Relaxed structures: In0.3125Ga0.6875As0.125Sb0.875/In0.25Al0.75As0.625Sb0.375 on GaSb(001)

Each layer is strained to the substrate's lattice, and an alloy is one quasirandom cell.

Bulk In0.25Al0.75As0.625Sb0.375, strained in its (001) plane (12 Al, 10 As, 4 In and 6 Sb atoms), relaxed in r2SCAN+rVV10:
32
Lattice="8.6394 0 0 0 8.6394 0 0 0 11.5451" pbc="T T T"
Al 0.039 4.193 0.588
Al 4.272 4.193 0.567
Al 0.151 0.114 0.718
In 4.172 0.096 0.71
Sb 6.477 4.276 2.028
Sb 6.562 0.033 2.144
Sb 2.148 4.286 2.197
As 2.061 0.034 2.315
Al 2.124 2.079 3.726
Al 2.123 6.563 3.684
In 6.504 2.196 3.843
In 6.506 6.439 3.775
As 4.178 2.231 5.115
As 4.183 6.414 5.104
As 0.136 2.143 5.221
As 0.131 6.503 5.213
Al 0.148 4.309 6.469
Al 4.161 4.31 6.461
Al 0.049 0.021 6.565
In 4.287 0.014 6.563
As 6.586 0.046 7.94
As 2.145 4.288 7.92
Sb 6.487 4.301 7.851
As 2.063 0.03 8.007
Al 2.127 6.463 9.171
Al 2.137 2.172 9.321
Al 6.524 6.588 9.259
Al 6.518 2.081 9.4
As 4.287 2.197 10.636
As 0.052 2.124 10.748
Sb 4.288 6.431 10.67
Sb 0.049 6.504 10.79

A superlattice of the two layers (17 Al, 18 As, 15 Ga, 16 In and 30 Sb atoms), relaxed in r2SCAN:
96
Lattice="8.6394 0 0 0 8.6394 0 0 0 36.112" pbc="T T T"
Ga 4.269 4.346 0.731
Ga 0.02 4.38 0.738
Ga 4.283 8.598 0.749
In 0 8.577 0.777
Sb 2.144 4.366 2.254
Sb 6.468 4.431 2.255
Sb 6.356 8.508 2.365
Sb 2.251 8.59 2.366
In 2.142 2.197 3.935
In 6.488 2.173 3.898
Ga 6.387 6.445 4.014
In 2.251 6.432 4.078
As 4.421 6.392 5.548
Sb 4.319 2.25 5.598
Sb 8.549 6.487 5.603
Sb 8.635 2.124 5.673
Ga 4.343 4.428 7.031
Ga 8.623 4.325 7.109
In 4.257 8.542 7.104
Ga 0.071 8.607 7.208
Sb 6.452 4.333 8.598
Sb 2.189 4.352 8.563
As 2.092 8.616 8.661
Sb 6.547 8.63 8.701
Ga 2.167 2.095 10.046
Ga 6.462 2.191 10.135
Ga 6.467 6.451 10.144
Ga 2.153 6.552 10.06
Sb 4.313 2.14 11.647
Sb 8.638 2.241 11.609
Sb 0.006 6.413 11.573
Sb 4.299 6.495 11.624
Ga 4.322 4.33 13.15
Ga 8.625 4.362 13.178
Ga 4.342 8.623 13.179
In 8.598 8.615 13.235
Sb 2.16 4.345 14.633
Sb 6.466 4.413 14.744
Sb 2.267 8.611 14.744
Sb 6.352 8.531 14.866
In 2.161 2.195 16.347
In 6.484 2.177 16.421
In 2.264 6.437 16.445
Ga 6.376 6.449 16.487
As 4.386 6.393 17.991
Sb 8.583 6.507 18.001
Sb 0.044 2.119 18.121
Sb 4.286 2.262 18.087
Al 0.036 4.349 19.523
Al 4.288 4.464 19.516
In 4.218 8.537 19.564
Al 0.132 8.597 19.661
Sb 6.486 4.363 20.966
Sb 2.153 4.376 21.111
Sb 6.553 8.607 21.077
As 2.097 8.597 21.186
Al 2.145 2.075 22.542
In 6.493 2.202 22.679
Al 2.127 6.575 22.652
In 6.519 6.445 22.777
As 0.145 2.143 24.041
As 4.176 2.231 23.968
As 4.182 6.417 24.053
As 0.148 6.512 24.164
Al 0.155 4.288 25.343
Al 4.162 4.293 25.35
Al 0.056 0.048 25.439
In 4.287 0.037 25.454
Sb 6.495 4.289 26.722
As 6.598 0.057 26.808
As 2.145 4.273 26.789
As 2.058 0.043 26.877
Al 2.124 6.463 28.015
Al 6.54 6.591 28.114
Al 2.136 2.169 28.18
Al 6.529 2.077 28.265
As 4.286 2.18 29.458
Sb 4.288 6.442 29.499
As 0.064 2.127 29.604
Sb 0.062 6.497 29.651
Al 4.27 4.179 30.894
Al 0.053 4.182 30.995
Al 0.172 0.12 31.105
In 4.157 0.101 31.096
Sb 6.446 4.248 32.362
Sb 6.566 0.052 32.483
Sb 2.199 4.264 32.562
As 2.06 0.054 32.729
In 6.453 6.435 34.048
Al 2.157 6.536 34.021
Al 2.152 2.106 34.156
In 6.468 2.191 34.198
As 0.093 6.381 35.394
As 4.202 6.489 35.469
As 4.214 2.137 35.583
As 0.091 2.253 35.556
